Relaxed structures from a DFT study of an adlayer of NH3 on Ni-terminated δ-Ni2Si(100) (axes b < a < c)

They can include metastable forms and reference structures, such as a clean host or a free molecule. Learned potentials proposed many of the starting structures, and made any amorphous part.

A slab (H12N4Ni48Si24), relaxed in rev-vdW-DF2 with the first 32 atoms held:
88
Lattice="10.2355 0 0 -0.551 10.2207 0 0 0 22.5" pbc="T T F"
Ni 0.311 1.679 6
Ni 7.85 4.234 6
Ni 5.154 6.789 6
Ni 2.457 9.344 6
Ni 4.737 0.949 6.646
Ni 2.041 3.504 6.646
Ni 9.58 6.059 6.646
Ni 6.883 8.614 6.646
Si 9.008 0.055 6.872
Si 6.311 2.61 6.872
Si 3.615 5.165 6.872
Si 0.918 7.72 6.872
Si 2.542 1.332 7.232
Si -0.155 3.887 7.232
Si 7.384 6.443 7.232
Si 4.687 8.998 7.232
Ni 8.507 2.226 7.459
Ni 5.81 4.782 7.459
Ni 3.114 7.337 7.459
Ni 0.417 9.892 7.459
Ni 6.777 0.401 8.104
Ni 4.081 2.956 8.104
Ni 1.384 5.511 8.104
Ni 8.923 8.067 8.104
Ni 0.762 2.154 8.508
Ni 8.3 4.709 8.508
Ni 5.604 7.264 8.508
Ni 2.907 9.819 8.508
Ni 9.268 0.329 9.154
Ni 6.571 2.884 9.154
Ni 3.874 5.439 9.154
Ni 1.178 7.994 9.154
Si 4.996 1.219 9.308
Si 2.299 3.775 9.307
Si 9.838 6.33 9.308
Si 7.141 8.885 9.307
Si 8.73 2.466 9.784
Si 6.034 5.021 9.785
Si 3.337 7.576 9.784
Si 0.641 10.131 9.785
Ni 2.78 1.579 9.903
Ni 0.082 4.133 9.905
Ni 7.622 6.689 9.903
Ni 4.924 9.244 9.906
Ni 7.192 0.831 10.577
Ni 4.497 3.385 10.578
Ni 1.799 5.941 10.577
Ni 9.339 8.496 10.578
Ni 0.348 1.721 11.041
Ni 7.887 4.278 11.041
Ni 5.191 6.832 11.041
Ni 2.494 9.388 11.041
Ni 4.724 0.931 11.531
Ni 2.027 3.488 11.53
Ni 9.567 6.042 11.532
Ni 6.869 8.598 11.53
Si 2.53 1.332 12.211
Ni 8.497 2.215 12.236
Si 6.256 2.55 12.169
Si -0.163 3.888 12.219
Ni 5.8 4.769 12.241
Si 3.562 5.106 12.16
Si 7.373 6.442 12.211
Ni 3.103 7.325 12.236
Si 0.863 7.66 12.169
Si 4.679 8.998 12.219
Ni 0.407 9.879 12.241
Si 8.404 10.216 12.16
Ni 6.741 0.385 12.957
Ni 4.041 2.939 12.956
Ni 1.348 5.495 12.957
Ni 8.883 8.05 12.956
H 4.935 1.62 14.761
H 2.362 4.296 14.789
H 9.778 6.732 14.762
H 7.211 9.417 14.793
N 4.34 2.444 14.911
N 1.694 5.066 14.919
N 9.181 7.556 14.912
N 6.537 10.183 14.921
H 7.557 0.718 15.426
H 4.88 3.137 15.437
H 2.17 5.818 15.425
H 9.719 8.249 15.439
H 3.527 2.155 15.463
H 0.911 4.72 15.481
H 8.368 7.264 15.461
H 5.755 9.832 15.481

A slab (H12N4Ni48Si24), relaxed in rev-vdW-DF2 with the first 32 atoms held:
88
Lattice="10.2355 0 0 -0.551 10.2207 0 0 0 22.5" pbc="T T F"
Ni 0.311 1.679 6
Ni 7.85 4.234 6
Ni 5.154 6.789 6
Ni 2.457 9.344 6
Ni 4.737 0.949 6.646
Ni 2.041 3.504 6.646
Ni 9.58 6.059 6.646
Ni 6.883 8.614 6.646
Si 9.008 0.055 6.872
Si 6.311 2.61 6.872
Si 3.615 5.165 6.872
Si 0.918 7.72 6.872
Si 2.542 1.332 7.232
Si -0.155 3.887 7.232
Si 7.384 6.443 7.232
Si 4.687 8.998 7.232
Ni 8.507 2.226 7.459
Ni 5.81 4.782 7.459
Ni 3.114 7.337 7.459
Ni 0.417 9.892 7.459
Ni 6.777 0.401 8.104
Ni 4.081 2.956 8.104
Ni 1.384 5.511 8.104
Ni 8.923 8.067 8.104
Ni 0.762 2.154 8.508
Ni 8.3 4.709 8.508
Ni 5.604 7.264 8.508
Ni 2.907 9.819 8.508
Ni 9.268 0.329 9.154
Ni 6.571 2.884 9.154
Ni 3.874 5.439 9.154
Ni 1.178 7.994 9.154
Si 4.994 1.221 9.307
Si 2.297 3.777 9.307
Si 9.836 6.331 9.307
Si 7.139 8.887 9.307
Si 8.733 2.462 9.784
Si 6.037 5.018 9.785
Si 3.34 7.572 9.784
Si 0.643 10.128 9.785
Ni 2.775 1.583 9.903
Ni 0.078 4.137 9.905
Ni 7.617 6.693 9.903
Ni 4.92 9.247 9.905
Ni 7.184 0.839 10.578
Ni 4.487 3.395 10.578
Ni 1.79 5.949 10.578
Ni 9.329 8.505 10.578
Ni 0.352 1.718 11.041
Ni 7.891 4.273 11.041
Ni 5.194 6.828 11.041
Ni 2.497 9.383 11.041
Ni 4.721 0.934 11.53
Ni 2.024 3.489 11.531
Ni 9.563 6.044 11.53
Ni 6.866 8.6 11.531
Si 2.542 1.321 12.212
Ni 8.495 2.215 12.238
Si 6.254 2.553 12.163
Si -0.155 3.877 12.216
Ni 5.797 4.77 12.24
Si 3.557 5.107 12.168
Si 7.384 6.431 12.212
Ni 3.102 7.326 12.238
Si 0.861 7.663 12.164
Si 4.688 8.988 12.216
Ni 0.404 9.881 12.24
Si 8.4 10.217 12.167
Ni 6.762 0.362 12.957
Ni 4.065 2.916 12.956
Ni 1.368 5.473 12.957
Ni 8.907 8.026 12.956
H 5.487 1.287 14.783
H 2.727 3.773 14.766
H 0.091 6.394 14.782
H 7.569 8.883 14.766
N 6.298 0.67 14.918
N 3.567 3.199 14.913
N 0.903 5.778 14.917
N 8.409 8.309 14.913
H 7.012 1.19 15.434
H 4.246 3.754 15.439
H 1.615 6.3 15.435
H 9.089 8.864 15.439
H 3.3 2.376 15.462
H 0.603 4.97 15.469
H 8.143 7.487 15.462
H 5.447 10.083 15.47

A slab (H12N4Ni48Si24), relaxed in rev-vdW-DF2 with the first 32 atoms held:
88
Lattice="10.2355 0 0 -0.551 10.2207 0 0 0 22.5" pbc="T T F"
Ni 0.311 1.679 6
Ni 7.85 4.234 6
Ni 5.154 6.789 6
Ni 2.457 9.344 6
Ni 4.737 0.949 6.646
Ni 2.041 3.504 6.646
Ni 9.58 6.059 6.646
Ni 6.883 8.614 6.646
Si 9.008 0.055 6.872
Si 6.311 2.61 6.872
Si 3.615 5.165 6.872
Si 0.918 7.72 6.872
Si 2.542 1.332 7.232
Si -0.155 3.887 7.232
Si 7.384 6.443 7.232
Si 4.687 8.998 7.232
Ni 8.507 2.226 7.459
Ni 5.81 4.782 7.459
Ni 3.114 7.337 7.459
Ni 0.417 9.892 7.459
Ni 6.777 0.401 8.104
Ni 4.081 2.956 8.104
Ni 1.384 5.511 8.104
Ni 8.923 8.067 8.104
Ni 0.762 2.154 8.508
Ni 8.3 4.709 8.508
Ni 5.604 7.264 8.508
Ni 2.907 9.819 8.508
Ni 9.268 0.329 9.154
Ni 6.571 2.884 9.154
Ni 3.874 5.439 9.154
Ni 1.178 7.994 9.154
Si 4.995 1.22 9.307
Si 2.299 3.774 9.308
Si 9.838 6.33 9.307
Si 7.141 8.885 9.308
Si 8.73 2.465 9.785
Si 6.033 5.021 9.784
Si 3.337 7.575 9.785
Si 0.64 10.131 9.784
Ni 2.778 1.578 9.905
Ni 0.083 4.134 9.903
Ni 7.621 6.688 9.905
Ni 4.925 9.244 9.902
Ni 7.194 0.83 10.578
Ni 4.495 3.386 10.578
Ni 1.8 5.94 10.578
Ni 9.338 8.496 10.578
Ni 0.348 1.722 11.041
Ni 7.887 4.276 11.041
Ni 5.19 6.832 11.041
Ni 2.493 9.386 11.041
Ni 4.723 0.932 11.53
Ni 2.027 3.486 11.531
Ni 9.565 6.042 11.53
Ni 6.869 8.596 11.531
Si 2.533 1.332 12.218
Ni 8.496 2.212 12.241
Si 6.258 2.55 12.161
Si -0.167 3.887 12.211
Ni 5.799 4.769 12.237
Si 3.559 5.104 12.169
Si 7.375 6.442 12.217
Ni 3.103 7.323 12.241
Si 0.865 7.66 12.162
Si 4.675 8.997 12.21
Ni 0.406 9.88 12.237
Si 8.401 10.214 12.17
Ni 6.737 0.383 12.956
Ni 4.044 2.938 12.957
Ni 1.344 5.494 12.956
Ni 8.886 8.049 12.957
H 5.07 1.752 14.79
H 2.241 4.175 14.76
H -0.327 6.857 14.788
H 7.082 9.283 14.759
N 4.385 2.508 14.92
N 1.643 4.997 14.911
N 9.224 7.613 14.919
N 6.484 10.106 14.91
H 7.571 0.578 15.44
H 4.839 3.264 15.437
H 2.18 5.691 15.438
H 9.679 8.368 15.44
H 3.603 2.14 15.469
H 0.831 4.704 15.461
H 8.441 7.245 15.467
H 5.67 9.813 15.459

A slab (H15N5Ni48Si24), relaxed in rev-vdW-DF2 with the first 32 atoms held:
92
Lattice="10.2355 0 0 -0.551 10.2207 0 0 0 22.5" pbc="T T F"
Ni 0.311 1.679 6
Ni 7.85 4.234 6
Ni 5.154 6.789 6
Ni 2.457 9.344 6
Ni 4.737 0.949 6.646
Ni 2.041 3.504 6.646
Ni 9.58 6.059 6.646
Ni 6.883 8.614 6.646
Si 9.008 0.055 6.872
Si 6.311 2.61 6.872
Si 3.615 5.165 6.872
Si 0.918 7.72 6.872
Si 2.542 1.332 7.232
Si -0.155 3.887 7.232
Si 7.384 6.443 7.232
Si 4.687 8.998 7.232
Ni 8.507 2.226 7.459
Ni 5.81 4.782 7.459
Ni 3.114 7.337 7.459
Ni 0.417 9.892 7.459
Ni 6.777 0.401 8.104
Ni 4.081 2.956 8.104
Ni 1.384 5.511 8.104
Ni 8.923 8.067 8.104
Ni 0.762 2.154 8.508
Ni 8.3 4.709 8.508
Ni 5.604 7.264 8.508
Ni 2.907 9.819 8.508
Ni 9.268 0.329 9.154
Ni 6.571 2.884 9.154
Ni 3.874 5.439 9.154
Ni 1.178 7.994 9.154
Si 4.996 1.222 9.298
Si 2.297 3.782 9.31
Si 9.843 6.332 9.317
Si 7.139 8.89 9.299
Si 6.05 5.03 9.746
Si 8.73 2.467 9.789
Si 3.346 7.562 9.792
Si 0.649 10.136 9.784
Ni 2.791 1.603 9.895
Ni 0.072 4.135 9.914
Ni 7.622 6.698 9.882
Ni 4.916 9.24 9.9
Ni 7.183 0.834 10.57
Ni 1.787 5.945 10.579
Ni 9.325 8.501 10.57
Ni 4.552 3.473 10.651
Ni 0.341 1.718 11.043
Ni 7.823 4.273 11.043
Ni 2.49 9.365 11.04
Ni 5.197 6.735 11.069
Ni 4.712 0.924 11.514
Ni 2.022 3.49 11.529
Ni 9.549 6.024 11.539
Ni 6.845 8.603 11.518
Si 6.237 2.547 12.121
Si 8.935 0.001 12.155
Si 2.521 1.293 12.178
Ni 8.477 2.223 12.244
Si -0.163 3.868 12.238
Si 3.573 5.085 12.201
Si 7.375 6.458 12.16
Ni 3.104 7.306 12.242
Si 0.857 7.651 12.157
Si 4.674 8.97 12.208
Ni 0.388 9.867 12.23
Ni 5.821 4.774 12.576
Ni 6.741 0.359 12.948
Ni 4.028 2.857 12.98
Ni 1.368 5.463 12.96
Ni 8.897 8.027 12.95
H 7.486 4.413 14.442
N 6.502 4.705 14.527
H 2.348 3.432 14.559
H 5.408 1.219 14.767
H 0.12 6.406 14.812
H 7.659 8.958 14.838
N 6.21 0.589 14.909
N 3.239 3.023 14.881
N 0.963 5.829 14.926
N 8.551 8.456 14.923
H 6.463 5.601 15.025
H 6.013 3.994 15.081
H 9.253 9.125 15.254
H 3.024 2.146 15.366
H 1.686 6.408 15.363
H 5.319 9.974 15.397
H 6.897 1.067 15.5
H 0.737 5.045 15.547
H 3.653 3.676 15.556
H 8.444 7.717 15.627

A slab (H15N5Ni48Si24), relaxed in rev-vdW-DF2 with the first 32 atoms held:
92
Lattice="10.2355 0 0 -0.551 10.2207 0 0 0 22.5" pbc="T T F"
Ni 0.311 1.679 6
Ni 7.85 4.234 6
Ni 5.154 6.789 6
Ni 2.457 9.344 6
Ni 4.737 0.949 6.646
Ni 2.041 3.504 6.646
Ni 9.58 6.059 6.646
Ni 6.883 8.614 6.646
Si 9.008 0.055 6.872
Si 6.311 2.61 6.872
Si 3.615 5.165 6.872
Si 0.918 7.72 6.872
Si 2.542 1.332 7.232
Si -0.155 3.887 7.232
Si 7.384 6.443 7.232
Si 4.687 8.998 7.232
Ni 8.507 2.226 7.459
Ni 5.81 4.782 7.459
Ni 3.114 7.337 7.459
Ni 0.417 9.892 7.459
Ni 6.777 0.401 8.104
Ni 4.081 2.956 8.104
Ni 1.384 5.511 8.104
Ni 8.923 8.067 8.104
Ni 0.762 2.154 8.508
Ni 8.3 4.709 8.508
Ni 5.604 7.264 8.508
Ni 2.907 9.819 8.508
Ni 9.268 0.329 9.154
Ni 6.571 2.884 9.154
Ni 3.874 5.439 9.154
Ni 1.178 7.994 9.154
Si 4.996 1.222 9.298
Si 2.297 3.782 9.31
Si 9.843 6.332 9.317
Si 7.139 8.89 9.299
Si 6.05 5.03 9.746
Si 8.73 2.467 9.789
Si 3.346 7.562 9.792
Si 0.649 10.136 9.784
Ni 2.791 1.603 9.895
Ni 0.072 4.135 9.914
Ni 7.622 6.698 9.882
Ni 4.916 9.241 9.9
Ni 7.183 0.834 10.57
Ni 1.787 5.945 10.579
Ni 9.325 8.501 10.57
Ni 4.552 3.473 10.651
Ni 0.341 1.718 11.044
Ni 7.822 4.273 11.043
Ni 2.49 9.365 11.041
Ni 5.197 6.735 11.069
Ni 4.712 0.924 11.514
Ni 2.022 3.49 11.529
Ni 9.549 6.024 11.539
Ni 6.845 8.603 11.518
Si 6.237 2.547 12.121
Si 8.936 0.001 12.156
Si 2.522 1.293 12.178
Ni 8.477 2.223 12.244
Si -0.163 3.868 12.238
Si 3.573 5.085 12.2
Si 7.375 6.457 12.16
Ni 3.105 7.306 12.242
Si 0.857 7.651 12.157
Si 4.674 8.971 12.208
Ni 0.388 9.867 12.23
Ni 5.82 4.775 12.576
Ni 6.741 0.359 12.949
Ni 4.028 2.857 12.981
Ni 1.368 5.463 12.96
Ni 8.897 8.027 12.95
H 7.482 4.413 14.444
N 6.499 4.706 14.528
H 2.345 3.426 14.56
H 5.406 1.218 14.766
H 0.136 6.421 14.815
H 7.664 8.963 14.836
N 6.208 0.588 14.909
N 3.239 3.023 14.881
N 0.966 5.827 14.927
N 8.55 8.451 14.924
H 6.461 5.603 15.025
H 6.009 3.996 15.081
H 9.256 9.111 15.264
H 3.029 2.147 15.37
H 1.699 6.387 15.372
H 5.318 9.973 15.396
H 6.894 1.067 15.501
H 0.723 5.042 15.54
H 3.65 3.682 15.553
H 8.43 7.71 15.622

A slab (H15N5Ni48Si24), relaxed in rev-vdW-DF2 with the first 32 atoms held:
92
Lattice="10.2355 0 0 -0.551 10.2207 0 0 0 22.5" pbc="T T F"
Ni 0.311 1.679 6
Ni 7.85 4.234 6
Ni 5.154 6.789 6
Ni 2.457 9.344 6
Ni 4.737 0.949 6.646
Ni 2.041 3.504 6.646
Ni 9.58 6.059 6.646
Ni 6.883 8.614 6.646
Si 9.008 0.055 6.872
Si 6.311 2.61 6.872
Si 3.615 5.165 6.872
Si 0.918 7.72 6.872
Si 2.542 1.332 7.232
Si -0.155 3.887 7.232
Si 7.384 6.443 7.232
Si 4.687 8.998 7.232
Ni 8.507 2.226 7.459
Ni 5.81 4.782 7.459
Ni 3.114 7.337 7.459
Ni 0.417 9.892 7.459
Ni 6.777 0.401 8.104
Ni 4.081 2.956 8.104
Ni 1.384 5.511 8.104
Ni 8.923 8.067 8.104
Ni 0.762 2.154 8.508
Ni 8.3 4.709 8.508
Ni 5.604 7.264 8.508
Ni 2.907 9.819 8.508
Ni 9.268 0.329 9.154
Ni 6.571 2.884 9.154
Ni 3.874 5.439 9.154
Ni 1.178 7.994 9.154
Si 4.996 1.222 9.298
Si 2.297 3.782 9.31
Si 9.843 6.332 9.318
Si 7.139 8.89 9.299
Si 6.05 5.03 9.745
Si 8.73 2.467 9.789
Si 3.346 7.562 9.792
Si 0.649 10.136 9.784
Ni 2.791 1.603 9.895
Ni 0.072 4.135 9.914
Ni 7.622 6.698 9.882
Ni 4.916 9.24 9.9
Ni 7.183 0.834 10.57
Ni 1.787 5.945 10.58
Ni 9.325 8.5 10.57
Ni 4.552 3.474 10.652
Ni 0.341 1.718 11.043
Ni 7.822 4.273 11.043
Ni 2.49 9.365 11.04
Ni 5.197 6.734 11.07
Ni 4.712 0.923 11.514
Ni 2.023 3.49 11.529
Ni 9.549 6.024 11.54
Ni 6.845 8.603 11.517
Si 6.238 2.547 12.121
Si 8.936 0.001 12.154
Si 2.522 1.293 12.178
Ni 8.478 2.223 12.244
Si -0.163 3.868 12.238
Si 3.573 5.085 12.202
Si 7.374 6.458 12.16
Ni 3.104 7.306 12.243
Si 0.857 7.651 12.157
Si 4.674 8.97 12.208
Ni 0.388 9.866 12.23
Ni 5.821 4.774 12.578
Ni 6.741 0.359 12.948
Ni 4.028 2.857 12.981
Ni 1.368 5.463 12.961
Ni 8.896 8.027 12.95
H 7.489 4.404 14.437
N 6.507 4.7 14.527
H 2.346 3.425 14.564
H 5.41 1.22 14.767
H 0.138 6.425 14.816
H 7.665 8.973 14.832
N 6.212 0.589 14.91
N 3.238 3.016 14.882
N 0.966 5.827 14.928
N 8.548 8.456 14.923
H 6.475 5.595 15.028
H 6.018 3.99 15.082
H 9.258 9.112 15.263
H 3.024 2.136 15.362
H 1.701 6.385 15.374
H 5.322 9.975 15.398
H 6.899 1.069 15.499
H 0.719 5.043 15.541
H 3.653 3.665 15.559
H 8.423 7.716 15.622

A slab (H18N6Ni48Si24), relaxed in rev-vdW-DF2 with the first 32 atoms held:
96
Lattice="10.2355 0 0 -0.551 10.2207 0 0 0 22.5" pbc="T T F"
Ni 0.311 1.679 6
Ni 7.85 4.234 6
Ni 5.154 6.789 6
Ni 2.457 9.344 6
Ni 4.737 0.949 6.646
Ni 2.041 3.504 6.646
Ni 9.58 6.059 6.646
Ni 6.883 8.614 6.646
Si 9.008 0.055 6.872
Si 6.311 2.61 6.872
Si 3.615 5.165 6.872
Si 0.918 7.72 6.872
Si 2.542 1.332 7.232
Si -0.155 3.887 7.232
Si 7.384 6.443 7.232
Si 4.687 8.998 7.232
Ni 8.507 2.226 7.459
Ni 5.81 4.782 7.459
Ni 3.114 7.337 7.459
Ni 0.417 9.892 7.459
Ni 6.777 0.401 8.104
Ni 4.081 2.956 8.104
Ni 1.384 5.511 8.104
Ni 8.923 8.067 8.104
Ni 0.762 2.154 8.508
Ni 8.3 4.709 8.508
Ni 5.604 7.264 8.508
Ni 2.907 9.819 8.508
Ni 9.268 0.329 9.154
Ni 6.571 2.884 9.154
Ni 3.874 5.439 9.154
Ni 1.178 7.994 9.154
Si 4.994 1.23 9.302
Si 2.306 3.778 9.308
Si 9.836 6.34 9.302
Si 7.148 8.888 9.308
Si 8.751 2.481 9.749
Si 3.358 7.591 9.749
Si 6.037 5.011 9.796
Si 0.644 10.121 9.796
Ni 2.764 1.573 9.908
Ni 0.097 4.162 9.876
Ni 7.606 6.683 9.908
Ni 4.94 9.272 9.875
Ni 7.245 0.914 10.641
Ni 4.484 3.384 10.572
Ni 1.851 6.024 10.641
Ni 9.326 8.494 10.572
Ni 0.278 1.696 11.043
Ni 5.12 6.806 11.043
Ni 7.877 4.18 11.07
Ni 2.484 9.291 11.069
Ni 4.694 0.934 11.515
Ni 1.997 3.458 11.522
Ni 9.536 6.044 11.515
Ni 6.839 8.569 11.521
Si -0.189 3.871 12.13
Si 3.535 5.087 12.114
Si 4.653 8.981 12.13
Si 8.377 10.197 12.112
Si 2.516 1.296 12.228
Si 6.251 2.532 12.185
Si 7.358 6.407 12.228
Si 0.857 7.643 12.185
Ni 5.781 4.757 12.253
Ni 0.388 9.867 12.253
Ni 8.499 2.204 12.566
Ni 3.105 7.315 12.565
Ni 4.039 2.904 12.949
Ni 8.881 8.014 12.949
Ni 6.712 0.301 12.969
Ni 1.318 5.411 12.969
H -0.044 1.834 14.401
H 4.792 6.958 14.41
N 9.204 2.105 14.513
N 3.802 7.222 14.515
H 5.026 0.767 14.622
H 9.864 5.869 14.623
H 2.733 3.799 14.78
H 7.572 8.907 14.778
N 6.011 0.626 14.887
N 3.554 3.191 14.916
N 0.615 5.737 14.887
N 8.392 8.299 14.915
H 9.159 2.981 15.046
H 3.746 8.099 15.046
H 8.744 1.366 15.056
H 3.343 6.481 15.056
H 6.332 1.515 15.29
H 0.93 6.629 15.285
H 4.259 3.714 15.446
H 9.096 8.82 15.448
H 3.259 2.378 15.469
H 8.095 7.485 15.465
H 0.663 5.022 15.622
H 5.502 10.129 15.62

A slab (H18N6Ni48Si24), relaxed in rev-vdW-DF2 with the first 32 atoms held:
96
Lattice="10.2355 0 0 -0.551 10.2207 0 0 0 22.5" pbc="T T F"
Ni 0.311 1.679 6
Ni 7.85 4.234 6
Ni 5.154 6.789 6
Ni 2.457 9.344 6
Ni 4.737 0.949 6.646
Ni 2.041 3.504 6.646
Ni 9.58 6.059 6.646
Ni 6.883 8.614 6.646
Si 9.008 0.055 6.872
Si 6.311 2.61 6.872
Si 3.615 5.165 6.872
Si 0.918 7.72 6.872
Si 2.542 1.332 7.232
Si -0.155 3.887 7.232
Si 7.384 6.443 7.232
Si 4.687 8.998 7.232
Ni 8.507 2.226 7.459
Ni 5.81 4.782 7.459
Ni 3.114 7.337 7.459
Ni 0.417 9.892 7.459
Ni 6.777 0.401 8.104
Ni 4.081 2.956 8.104
Ni 1.384 5.511 8.104
Ni 8.923 8.067 8.104
Ni 0.762 2.154 8.508
Ni 8.3 4.709 8.508
Ni 5.604 7.264 8.508
Ni 2.907 9.819 8.508
Ni 9.268 0.329 9.154
Ni 6.571 2.884 9.154
Ni 3.874 5.439 9.154
Ni 1.178 7.994 9.154
Si 5.002 1.223 9.308
Si 2.297 3.785 9.302
Si 9.844 6.333 9.308
Si 7.139 8.895 9.302
Si 6.055 5.037 9.748
Si 0.662 10.147 9.748
Si 8.734 2.456 9.796
Si 3.341 7.566 9.797
Ni 2.794 1.607 9.876
Ni 0.067 4.128 9.908
Ni 7.636 6.717 9.876
Ni 4.91 9.238 9.908
Ni 7.181 0.828 10.571
Ni 4.548 3.47 10.64
Ni 1.787 5.938 10.572
Ni 9.39 8.58 10.64
Ni 7.816 4.251 11.042
Ni 2.423 9.362 11.043
Ni 0.339 1.625 11.07
Ni 5.181 6.735 11.071
Ni 4.694 0.904 11.522
Ni 1.998 3.489 11.515
Ni 9.536 6.014 11.522
Ni 6.84 8.6 11.516
Si 2.509 1.317 12.132
Si 6.232 2.533 12.11
Si 7.351 6.427 12.131
Si 0.839 7.643 12.111
Si -0.18 3.852 12.227
Si 3.555 5.088 12.185
Si 4.662 8.962 12.227
Si 8.397 10.198 12.186
Ni 8.479 2.201 12.252
Ni 3.085 7.312 12.252
Ni 5.804 4.761 12.569
Ni 0.41 9.871 12.568
Ni 6.737 0.35 12.948
Ni 1.343 5.46 12.948
Ni 4.017 2.857 12.969
Ni 8.858 7.967 12.968
H 7.503 4.358 14.386
H 2.104 9.476 14.395
N 6.522 4.649 14.511
N 1.122 9.764 14.512
H 2.336 3.322 14.629
H 7.174 8.43 14.623
H 5.425 1.242 14.777
H 0.026 6.347 14.774
N 6.244 0.632 14.914
N 3.324 3.194 14.889
N 0.842 5.734 14.914
N 8.161 8.296 14.887
H 1.646 0.42 15.044
H 6.502 5.525 15.045
H 6.055 3.92 15.06
H 0.652 9.033 15.058
H 3.64 4.092 15.274
H 8.478 9.188 15.286
H 6.948 1.151 15.45
H 0.535 4.916 15.452
H 1.542 6.246 15.46
H 5.393 10.039 15.462
H 3.379 2.488 15.632
H 8.207 7.581 15.623

A slab (H18N6Ni48Si24), relaxed in rev-vdW-DF2 with the first 32 atoms held:
96
Lattice="10.2355 0 0 -0.551 10.2207 0 0 0 22.5" pbc="T T F"
Ni 0.311 1.679 6
Ni 7.85 4.234 6
Ni 5.154 6.789 6
Ni 2.457 9.344 6
Ni 4.737 0.949 6.646
Ni 2.041 3.504 6.646
Ni 9.58 6.059 6.646
Ni 6.883 8.614 6.646
Si 9.008 0.055 6.872
Si 6.311 2.61 6.872
Si 3.615 5.165 6.872
Si 0.918 7.72 6.872
Si 2.542 1.332 7.232
Si -0.155 3.887 7.232
Si 7.384 6.443 7.232
Si 4.687 8.998 7.232
Ni 8.507 2.226 7.459
Ni 5.81 4.782 7.459
Ni 3.114 7.337 7.459
Ni 0.417 9.892 7.459
Ni 6.777 0.401 8.104
Ni 4.081 2.956 8.104
Ni 1.384 5.511 8.104
Ni 8.923 8.067 8.104
Ni 0.762 2.154 8.508
Ni 8.3 4.709 8.508
Ni 5.604 7.264 8.508
Ni 2.907 9.819 8.508
Ni 9.268 0.329 9.154
Ni 6.571 2.884 9.154
Ni 3.874 5.439 9.154
Ni 1.178 7.994 9.154
Si 5.001 1.229 9.313
Si 2.305 3.78 9.309
Si 9.84 6.335 9.288
Si 7.142 8.895 9.307
Si 8.733 2.481 9.755
Si 6.057 5.018 9.752
Si 3.352 7.573 9.789
Si 0.646 10.139 9.79
Ni 2.79 1.597 9.899
Ni 0.074 4.138 9.877
Ni 7.619 6.69 9.876
Ni 4.933 9.263 9.9
Ni 1.78 5.941 10.564
Ni 9.325 8.495 10.563
Ni 7.236 0.919 10.658
Ni 4.566 3.454 10.662
Ni 0.259 1.705 11.048
Ni 5.187 6.73 11.046
Ni 2.483 9.366 11.043
Ni 7.796 4.176 11.11
Ni 4.719 0.926 11.528
Ni 1.99 3.453 11.518
Ni 9.554 6.031 11.501
Ni 6.833 8.562 11.518
Si 3.539 5.065 12.129
Si 7.396 6.393 12.15
Si 8.364 10.197 12.107
Si 2.505 1.275 12.185
Si 6.236 2.535 12.243
Si -0.192 3.887 12.154
Ni 3.087 7.285 12.233
Si 0.848 7.651 12.157
Si 4.652 8.937 12.19
Ni 0.368 9.867 12.244
Ni 8.49 2.214 12.581
Ni 5.797 4.768 12.591
Ni 8.878 8.002 12.942
Ni 6.713 0.285 12.984
Ni 3.997 2.855 12.984
Ni 1.354 5.441 12.95
H -0.059 1.676 14.36
H 5.204 6.472 14.35
N 9.243 2.088 14.508
N 5.642 5.55 14.499
H 5.129 1.011 14.619
H 2.482 3.641 14.698
H 0.012 6.293 14.797
H 7.683 8.971 14.843
N 5.957 0.462 14.897
N 3.216 2.945 14.9
N 0.942 5.872 14.915
N 8.531 8.394 14.929
H 9.355 2.986 14.994
H 6.543 5.685 14.973
H 8.715 1.45 15.114
H 2.745 2.067 15.146
H 5.028 5.009 15.115
H 1.577 6.611 15.236
H 9.28 8.985 15.306
H 5.074 9.806 15.311
H 6.451 0.995 15.622
H 0.885 5.152 15.644
H 8.342 7.645 15.606
H 3.748 3.255 15.723
